Relaxed structures from a DFT study of gaseous SnEtCl3; name: trichloro(ethyl)tin

They can include metastable forms and fragments. An ion may have rearranged or come apart. Learned potentials proposed many of the starting structures.

The cation of SnEtCl3 (2 C, 3 Cl, 5 H and 1 Sn atoms, charge +1, doublet), relaxed in ωB97X-D3(BJ):
11
pbc="F F F"
Sn -0.86 1.27 0.751
C 0.766 -1.274 -0.153
C 0.216 -0.125 -0.897
H 1.545 -1 0.56
H 0.002 -1.902 0.307
H 1.259 -1.901 -0.923
H -0.684 -0.263 -1.499
H 0.895 0.657 -1.245
Cl -2.387 -0.151 1.58
Cl -1.624 2.916 -0.569
Cl 0.872 1.773 2.089

The anion of SnEtCl3 (2 C, 3 Cl, 5 H and 1 Sn atoms, charge -1, doublet), relaxed in ωB97X-D3(BJ):
11
pbc="F F F"
Sn -0.861 1.259 0.756
C 0.746 -1.225 -0.134
C 0.103 0.026 -0.724
H 1.507 -0.959 0.604
H -0.002 -1.844 0.368
H 1.225 -1.837 -0.908
H -0.673 -0.217 -1.454
H 0.838 0.67 -1.215
Cl -2.48 -0.502 1.492
Cl -1.621 2.981 -0.892
Cl 1.217 1.647 2.108
